Relaxed structures from a DFT study of pyridine adsorbed on hydroxylated α-Al2O3(0001), with 15.3 bridging OH per nm²

They can include metastable forms and reference structures, such as a clean host or a free molecule. Learned potentials proposed many of the starting structures, and made any amorphous part.

A slab (Al49C5H26NO84), relaxed in r2SCAN+rVV10 with the first 35 atoms held:
165
Lattice="12.5758 0 0 -6.2879 10.891 0 0 0 28" pbc="T T F"
Al 0.001 0 5
Al 8.085 1.556 5
Al 3.594 3.112 5
Al -0.897 4.668 5
Al 7.187 6.224 5
Al 2.696 7.78 5
Al -1.796 9.335 5
O 11.002 0.59 5.137
O 1.299 1.069 5.137
O 3.871 1.453 5.137
O 6.511 2.146 5.137
O 9.383 2.625 5.137
O -0.621 3.009 5.137
O 2.019 3.702 5.137
O 4.892 4.181 5.137
O 7.464 4.565 5.137
O -2.472 5.258 5.137
O 0.401 5.737 5.137
O 2.972 6.121 5.137
O 5.612 6.814 5.137
O -4.091 7.293 5.137
O -1.519 7.677 5.137
O 1.121 8.369 5.137
O 3.994 8.848 5.137
O 6.565 9.233 5.137
O -3.37 9.925 5.137
O -0.498 10.404 5.137
O 2.074 10.789 5.137
Al 5.391 1.038 6.002
Al 0.899 2.594 6.002
Al 8.984 4.149 6.002
Al 4.492 5.705 6.002
Al 0.001 7.261 6.002
Al -4.49 8.817 6.002
Al 3.594 10.373 6.002
Al 2.697 0.519 6.281
Al 10.78 2.074 6.281
Al 6.289 3.631 6.281
Al 1.797 5.186 6.281
Al -2.694 6.743 6.281
Al 5.391 8.298 6.281
Al 0.897 9.855 6.281
O 4.275 0.067 7.28
O 6.789 0.561 7.277
O 9.6 0.934 7.279
O -0.214 1.619 7.282
O 2.297 2.116 7.278
O 5.106 2.491 7.278
O 7.87 3.177 7.281
O 10.383 3.669 7.278
O 0.614 4.044 7.279
O 3.374 4.735 7.283
O 5.889 5.227 7.278
O 8.7 5.6 7.279
O -1.115 6.287 7.279
O 1.398 6.782 7.28
O 4.205 7.155 7.28
O 6.972 7.843 7.281
O -3.089 8.337 7.28
O -0.285 8.711 7.279
O 2.478 9.402 7.278
O 4.994 9.894 7.277
O -4.772 10.266 7.279
Al -0.898 4.666 8.147
Al 2.693 7.783 8.148
Al 8.086 1.554 8.153
Al 3.594 3.111 8.152
Al 7.187 6.221 8.15
Al -1.794 9.337 8.158
Al -6.282 10.886 8.151
Al 5.388 1.042 8.613
Al 0.898 2.588 8.612
Al 8.978 4.146 8.61
Al 4.484 5.709 8.613
Al -0.001 7.263 8.609
Al -4.485 8.814 8.613
Al 3.592 10.375 8.608
O 8.364 0.13 9.457
O 11.191 0.469 9.469
O 1.119 0.959 9.468
O 3.869 1.683 9.462
O 6.696 2.042 9.465
O 9.199 2.52 9.469
O -0.624 3.221 9.465
O 2.195 3.592 9.47
O 4.7 4.082 9.467
O 7.462 4.789 9.464
O -2.292 5.137 9.468
O 0.203 5.628 9.468
O 2.957 6.349 9.47
O 5.798 6.701 9.465
O 8.303 7.186 9.471
O -1.513 7.885 9.472
O 1.301 8.269 9.466
O 3.812 8.742 9.455
O 6.569 9.451 9.463
O -3.177 9.801 9.471
O -0.685 10.3 9.459
Al 2.713 0.509 10.384
Al 10.781 2.052 10.387
Al 6.285 3.633 10.385
Al 1.782 5.192 10.389
Al -2.688 6.734 10.39
Al 5.393 8.294 10.381
Al 0.902 9.885 10.389
Al 12.567 0.01 10.724
Al 8.067 1.587 10.731
Al 3.561 3.143 10.723
Al -0.937 4.644 10.713
Al 7.168 6.245 10.721
Al 2.68 7.811 10.71
Al -1.784 9.338 10.739
O 4.213 7.316 11.55
O 6.918 0.476 11.576
H 4.846 0.58 11.644
O 9.605 1.085 11.566
O -0.415 1.528 11.632
O 2.453 1.996 11.617
O 5.104 2.674 11.569
O 7.661 3.108 11.633
O 10.524 3.522 11.612
O 0.615 4.223 11.574
O 3.147 4.675 11.616
O 6.04 5.117 11.612
H 3.89 5.302 11.642
O 8.707 5.764 11.572
O 1.475 6.729 11.601
O 6.766 7.764 11.631
O -2.907 8.205 11.624
H 7.513 8.386 11.65
O -0.241 8.996 11.635
O 2.294 9.338 11.604
O 5.147 9.772 11.607
H 3.045 9.954 11.632
O -4.755 10.423 11.568
O -2.209 10.873 11.614
H 0.34 2.14 11.655
H 8.41 3.728 11.651
O -1.337 6.148 11.651
H -0.494 6.616 11.672
H 0.184 8.149 11.806
H 7.154 0.108 12.43
H 2.874 1.694 12.425
H -1.649 3.247 12.438
H 6.45 4.823 12.429
H 5.527 9.47 12.436
H 9.768 1.345 12.472
H 5.29 2.916 12.475
H 0.789 4.482 12.479
H 8.871 6.048 12.471
H 1.775 6.507 12.503
H 4.39 7.555 12.46
H -2.495 7.943 12.452
H -4.582 10.684 12.471
N 2.598 6.606 14.228
H 1.926 8.551 14.184
H 3.464 4.744 14.272
C 2.764 7.914 14.444
C 3.625 5.793 14.492
C 3.954 8.46 14.912
C 4.848 6.245 14.967
H 4.043 9.531 15.047
H 5.653 5.545 15.153
C 5.019 7.608 15.172
H 5.969 7.998 15.519

A slab (Al49C5H26NO84), relaxed in r2SCAN+rVV10 with the first 35 atoms held:
165
Lattice="12.5758 0 0 -6.2879 10.891 0 0 0 28" pbc="T T F"
Al 0.001 0 5
Al 8.085 1.556 5
Al 3.594 3.112 5
Al -0.897 4.668 5
Al 7.187 6.224 5
Al 2.696 7.78 5
Al -1.796 9.335 5
O 11.002 0.59 5.137
O 1.299 1.069 5.137
O 3.871 1.453 5.137
O 6.511 2.146 5.137
O 9.383 2.625 5.137
O -0.621 3.009 5.137
O 2.019 3.702 5.137
O 4.892 4.181 5.137
O 7.464 4.565 5.137
O -2.472 5.258 5.137
O 0.401 5.737 5.137
O 2.972 6.121 5.137
O 5.612 6.814 5.137
O -4.091 7.293 5.137
O -1.519 7.677 5.137
O 1.121 8.369 5.137
O 3.994 8.848 5.137
O 6.565 9.233 5.137
O -3.37 9.925 5.137
O -0.498 10.404 5.137
O 2.074 10.789 5.137
Al 5.391 1.038 6.002
Al 0.899 2.594 6.002
Al 8.984 4.149 6.002
Al 4.492 5.705 6.002
Al 0.001 7.261 6.002
Al -4.49 8.817 6.002
Al 3.594 10.373 6.002
Al 2.696 0.519 6.28
Al 10.78 2.075 6.281
Al 6.289 3.631 6.281
Al 1.797 5.187 6.281
Al -2.694 6.742 6.281
Al 5.39 8.298 6.281
Al 0.899 9.854 6.281
O 4.276 0.065 7.28
O 6.789 0.559 7.279
O 9.598 0.933 7.28
O -0.217 1.621 7.279
O 2.297 2.115 7.276
O 5.107 2.489 7.277
O 7.868 3.177 7.281
O 10.381 3.671 7.277
O 0.614 4.044 7.278
O 3.378 4.734 7.279
O 5.891 5.228 7.278
O 8.699 5.601 7.279
O -1.115 6.289 7.281
O 1.399 6.782 7.279
O 4.208 7.157 7.281
O 6.97 7.845 7.282
O -3.092 8.339 7.279
O -0.283 8.712 7.279
O 2.479 9.4 7.281
O 4.993 9.894 7.279
O -4.774 10.268 7.279
Al 3.594 3.111 8.147
Al 0.002 0 8.15
Al 8.086 1.555 8.15
Al -0.898 4.666 8.154
Al 7.187 6.222 8.151
Al 2.695 7.777 8.153
Al -1.794 9.333 8.151
Al 5.388 1.038 8.61
Al 0.896 2.597 8.611
Al 8.982 4.151 8.611
Al 4.487 5.707 8.612
Al -0.002 7.259 8.613
Al -4.493 8.818 8.611
Al 3.591 10.373 8.611
O 8.361 0.121 9.465
O 11.185 0.477 9.47
O 1.111 0.966 9.464
O 3.871 1.676 9.458
O 6.695 2.033 9.469
O 9.195 2.521 9.467
O -0.628 3.229 9.459
O 2.207 3.591 9.461
O 4.709 4.077 9.463
O 7.462 4.789 9.465
O -2.289 5.144 9.469
O 0.212 5.628 9.466
O 2.969 6.345 9.466
O 5.795 6.701 9.472
O 8.298 7.189 9.467
O -1.521 7.902 9.463
O 1.305 8.258 9.468
O 3.808 8.745 9.469
O 6.565 9.457 9.466
O -3.188 9.814 9.47
O -0.684 10.301 9.467
Al 2.697 0.52 10.383
Al 10.78 2.075 10.383
Al 6.29 3.63 10.384
Al 1.792 5.182 10.397
Al -2.691 6.74 10.385
Al 5.391 8.298 10.386
Al 0.899 9.852 10.385
Al 12.556 0.021 10.721
Al 8.062 1.575 10.721
Al 3.574 3.134 10.712
Al -0.914 4.688 10.731
Al 7.165 6.245 10.723
Al 2.672 7.796 10.726
Al -1.82 9.357 10.723
O 6.942 0.443 11.615
O 9.604 1.1 11.571
O -0.419 1.546 11.626
O 2.451 2.002 11.597
H 0.333 2.164 11.62
O 5.113 2.654 11.563
O 7.664 3.098 11.631
O -2.046 3.555 11.612
H 8.419 3.711 11.646
O 0.625 4.216 11.557
O 3.179 4.658 11.617
O 6.045 5.109 11.617
H 3.926 5.28 11.633
O 8.706 5.767 11.569
O -1.326 6.212 11.626
O 1.534 6.673 11.597
O 4.216 7.323 11.572
O 6.766 7.767 11.632
O -2.943 8.223 11.613
O -0.278 8.883 11.569
O 2.273 9.32 11.632
O 5.147 9.779 11.617
O -4.768 10.443 11.576
O -2.219 10.879 11.63
H 4.82 0.605 11.65
H -0.563 6.815 11.651
H 7.522 8.379 11.652
H 3.027 9.934 11.651
H 7.356 0.146 12.429
H 2.846 1.716 12.425
H -1.645 3.284 12.441
H 6.466 4.808 12.426
H -2.532 7.927 12.428
H 5.567 9.479 12.427
H 9.759 1.386 12.47
H 5.263 2.917 12.47
H 0.828 4.271 12.499
H 8.879 6.03 12.472
H 1.843 6.376 12.455
H 4.374 7.6 12.474
H -0.111 9.146 12.473
H -4.602 10.75 12.468
H -0.014 2.122 14.282
N 1.503 3.515 14.298
H 3.164 4.73 14.33
C 1.042 2.275 14.477
C 2.807 3.721 14.499
C 1.845 1.204 14.849
C 3.692 2.716 14.871
H 1.414 0.218 14.977
C 3.203 1.428 15.042
H 4.741 2.942 15.02
H 3.867 0.616 15.312

A slab (Al49C5H26NO84), relaxed in r2SCAN+rVV10 with the first 35 atoms held:
165
Lattice="12.5758 0 0 -6.2879 10.891 0 0 0 28" pbc="T T F"
Al 0.001 0 5
Al 8.085 1.556 5
Al 3.594 3.112 5
Al -0.897 4.668 5
Al 7.187 6.224 5
Al 2.696 7.78 5
Al -1.796 9.335 5
O 11.002 0.59 5.137
O 1.299 1.069 5.137
O 3.871 1.453 5.137
O 6.511 2.146 5.137
O 9.383 2.625 5.137
O -0.621 3.009 5.137
O 2.019 3.702 5.137
O 4.892 4.181 5.137
O 7.464 4.565 5.137
O -2.472 5.258 5.137
O 0.401 5.737 5.137
O 2.972 6.121 5.137
O 5.612 6.814 5.137
O -4.091 7.293 5.137
O -1.519 7.677 5.137
O 1.121 8.369 5.137
O 3.994 8.848 5.137
O 6.565 9.233 5.137
O -3.37 9.925 5.137
O -0.498 10.404 5.137
O 2.074 10.789 5.137
Al 5.391 1.038 6.002
Al 0.899 2.594 6.002
Al 8.984 4.149 6.002
Al 4.492 5.705 6.002
Al 0.001 7.261 6.002
Al -4.49 8.817 6.002
Al 3.594 10.373 6.002
Al 2.695 0.519 6.281
Al 10.78 2.074 6.28
Al 6.289 3.631 6.281
Al 1.798 5.187 6.281
Al -2.694 6.743 6.28
Al 5.39 8.299 6.281
Al 0.899 9.854 6.28
O 4.276 0.066 7.28
O 6.789 0.559 7.278
O 9.598 0.933 7.278
O -0.216 1.622 7.279
O 2.298 2.115 7.279
O 5.107 2.489 7.28
O 7.868 3.177 7.281
O 10.382 3.671 7.279
O 0.615 4.045 7.28
O 3.377 4.733 7.282
O 5.89 5.226 7.278
O 8.699 5.6 7.279
O -1.114 6.288 7.281
O 1.4 6.782 7.279
O 4.208 7.155 7.279
O 6.97 7.844 7.28
O -3.092 8.338 7.277
O -0.283 8.712 7.279
O 2.478 9.401 7.28
O 4.991 9.895 7.277
O -4.775 10.268 7.279
Al 8.087 1.554 8.149
Al 7.186 6.223 8.15
Al -1.796 9.333 8.149
Al 0.001 -0.001 8.152
Al 3.595 3.11 8.152
Al -0.896 4.666 8.15
Al 2.698 7.779 8.152
Al 5.387 1.038 8.611
Al 0.896 2.593 8.611
Al 8.981 4.15 8.61
Al 4.489 5.707 8.613
Al -0.001 7.262 8.611
Al -4.497 8.818 8.612
Al 3.593 10.372 8.612
O 8.361 0.122 9.463
O 11.185 0.482 9.464
O 1.11 0.965 9.464
O 3.869 1.676 9.465
O 6.694 2.033 9.469
O 9.197 2.522 9.466
O -0.622 3.233 9.465
O 2.202 3.588 9.471
O 4.704 4.075 9.468
O 7.462 4.787 9.463
O -2.288 5.145 9.468
O 0.214 5.632 9.467
O 2.971 6.342 9.467
O 5.794 6.7 9.47
O 8.3 7.187 9.463
O -1.519 7.899 9.464
O 1.304 8.256 9.469
O 3.805 8.74 9.464
O 6.559 9.454 9.46
O -3.183 9.812 9.463
O -0.683 10.3 9.467
Al 2.693 0.515 10.381
Al 10.781 2.071 10.384
Al 6.288 3.629 10.384
Al 1.798 5.184 10.387
Al -2.693 6.742 10.382
Al 5.388 8.299 10.403
Al 0.902 9.852 10.384
Al 12.551 0.01 10.726
Al 8.062 1.576 10.72
Al 3.57 3.129 10.725
Al -0.92 4.688 10.721
Al 7.165 6.243 10.717
Al 2.674 7.798 10.723
Al -1.817 9.357 10.72
O -4.758 10.426 11.544
O 6.942 0.441 11.614
H 4.823 0.601 11.649
O 9.602 1.106 11.572
O -0.42 1.539 11.632
O 2.445 1.995 11.612
H 0.34 2.146 11.647
O 5.113 2.654 11.57
O 7.662 3.098 11.629
O -2.041 3.554 11.614
H 8.416 3.712 11.646
O 0.62 4.212 11.573
O 3.17 4.651 11.633
O 6.044 5.108 11.613
O 8.708 5.764 11.566
O -1.321 6.209 11.631
O 1.549 6.665 11.614
H -0.567 6.824 11.649
O 4.209 7.326 11.585
O 6.766 7.758 11.619
O -2.94 8.222 11.61
H 7.502 8.392 11.644
O -0.277 8.878 11.569
O 2.274 9.322 11.626
O 5.128 9.78 11.592
H 3.036 9.927 11.642
O -2.218 10.877 11.63
H 3.921 5.268 11.658
H 7.361 0.146 12.426
H 2.837 1.686 12.432
H -1.625 3.262 12.428
H 6.458 4.809 12.426
H 1.962 6.382 12.433
H -2.529 7.933 12.429
H 9.749 1.393 12.472
H 5.278 2.925 12.472
H 0.782 4.5 12.47
H 8.882 6.035 12.466
H 4.369 7.641 12.476
H -0.108 9.152 12.47
H 5.406 9.578 12.499
H -4.576 10.645 12.458
H 12.153 0.73 14.282
H 6.934 7.656 14.293
N 6.296 9.608 14.287
C 7.229 8.678 14.504
C -5.946 10.884 14.502
C 1.607 0.39 14.921
C -4.059 8.975 14.928
H 1.827 1.441 15.061
H -3.339 8.18 15.082
C -3.715 10.305 15.131
H -2.712 10.577 15.436

A slab (Al49C5H26NO84), relaxed in r2SCAN+rVV10 with the first 35 atoms held:
165
Lattice="12.5758 0 0 -6.2879 10.891 0 0 0 28" pbc="T T F"
Al 0.001 0 5
Al 8.085 1.556 5
Al 3.594 3.112 5
Al -0.897 4.668 5
Al 7.187 6.224 5
Al 2.696 7.78 5
Al -1.796 9.335 5
O 11.002 0.59 5.137
O 1.299 1.069 5.137
O 3.871 1.453 5.137
O 6.511 2.146 5.137
O 9.383 2.625 5.137
O -0.621 3.009 5.137
O 2.019 3.702 5.137
O 4.892 4.181 5.137
O 7.464 4.565 5.137
O -2.472 5.258 5.137
O 0.401 5.737 5.137
O 2.972 6.121 5.137
O 5.612 6.814 5.137
O -4.091 7.293 5.137
O -1.519 7.677 5.137
O 1.121 8.369 5.137
O 3.994 8.848 5.137
O 6.565 9.233 5.137
O -3.37 9.925 5.137
O -0.498 10.404 5.137
O 2.074 10.789 5.137
Al 5.391 1.038 6.002
Al 0.899 2.594 6.002
Al 8.984 4.149 6.002
Al 4.492 5.705 6.002
Al 0.001 7.261 6.002
Al -4.49 8.817 6.002
Al 3.594 10.373 6.002
Al 2.696 0.519 6.281
Al 10.78 2.075 6.281
Al 6.289 3.631 6.281
Al 1.797 5.187 6.281
Al -2.694 6.743 6.281
Al 5.391 8.298 6.281
Al 0.898 9.854 6.281
O 4.276 0.066 7.28
O 6.789 0.559 7.279
O 9.598 0.933 7.28
O -0.216 1.621 7.281
O 2.298 2.115 7.279
O 5.107 2.489 7.28
O 7.868 3.177 7.282
O 10.382 3.67 7.278
O 0.615 4.044 7.279
O 3.377 4.733 7.281
O 5.891 5.227 7.279
O 8.699 5.599 7.279
O -1.115 6.288 7.28
O 1.399 6.782 7.277
O 4.208 7.156 7.279
O 6.97 7.845 7.28
O -3.093 8.339 7.277
O -0.284 8.712 7.279
O 2.479 9.401 7.28
O 4.992 9.894 7.279
O -4.775 10.268 7.278
Al -0.898 4.667 8.15
Al 2.695 7.777 8.149
Al -6.285 10.889 8.149
Al 8.086 1.554 8.152
Al 3.595 3.11 8.15
Al 7.189 6.223 8.152
Al -1.796 9.334 8.153
Al 5.387 1.037 8.611
Al 0.896 2.594 8.61
Al 8.98 4.15 8.613
Al 4.49 5.706 8.611
Al -0.005 7.262 8.612
Al -4.492 8.816 8.613
Al 3.591 10.373 8.611
O 8.36 0.12 9.465
O 11.185 0.477 9.469
O 1.112 0.966 9.466
O 3.87 1.677 9.465
O 6.693 2.032 9.471
O 9.196 2.519 9.468
O -0.622 3.231 9.463
O 2.203 3.589 9.468
O 4.705 4.076 9.467
O 7.463 4.786 9.467
O -2.291 5.144 9.47
O 0.216 5.63 9.462
O 2.972 6.343 9.464
O 5.795 6.7 9.469
O 8.296 7.184 9.464
O -1.525 7.898 9.46
O 1.308 8.256 9.463
O 3.808 8.744 9.467
O 6.565 9.457 9.463
O -3.187 9.817 9.464
O -0.687 10.299 9.465
Al 2.697 0.515 10.384
Al 10.779 2.073 10.384
Al 6.29 3.628 10.388
Al 1.798 5.186 10.382
Al -2.696 6.743 10.402
Al 5.393 8.296 10.384
Al 0.896 9.85 10.382
Al 12.553 0.02 10.72
Al 8.061 1.573 10.725
Al 3.571 3.132 10.721
Al -0.92 4.687 10.717
Al 7.165 6.242 10.723
Al 2.674 7.801 10.72
Al -1.822 9.344 10.727
O -0.267 8.87 11.545
O 6.936 0.439 11.612
H 4.831 0.59 11.647
O 9.604 1.097 11.57
O -0.422 1.542 11.63
O 2.45 1.998 11.614
H 0.332 2.156 11.646
O 5.111 2.655 11.573
O 7.662 3.095 11.633
O -2.04 3.552 11.614
O 0.623 4.208 11.566
O 3.171 4.653 11.631
O 6.04 5.109 11.614
H 3.924 5.268 11.649
O 8.7 5.77 11.585
O -1.319 6.203 11.617
O 1.551 6.666 11.61
H -0.582 6.836 11.644
O 4.215 7.322 11.569
O 6.765 7.766 11.626
O -2.957 8.223 11.592
H 7.528 8.371 11.642
O 2.274 9.32 11.63
O 5.145 9.776 11.614
H 3.026 9.935 11.649
O -4.77 10.441 11.572
O -2.217 10.873 11.633
H 8.413 3.712 11.658
H 7.33 0.129 12.431
H 2.866 1.706 12.428
H -1.625 3.252 12.426
H 6.453 4.826 12.433
H 1.96 6.379 12.43
H 5.564 9.481 12.426
H 9.769 1.369 12.472
H 5.274 2.943 12.47
H 0.797 4.481 12.466
H 8.859 6.086 12.476
H 4.384 7.595 12.47
H -2.68 8.018 12.498
H -0.084 9.087 12.459
H -4.623 10.726 12.472
H -1.185 6.061 14.296
N -1.796 8.022 14.289
H -2.197 10.041 14.284
C -0.877 7.078 14.507
C -1.443 9.293 14.505
C 0.416 7.357 14.931
C -0.173 9.671 14.924
H 1.124 6.551 15.084
C 0.779 8.681 15.133
H 0.063 10.719 15.065
H 1.786 8.94 15.438
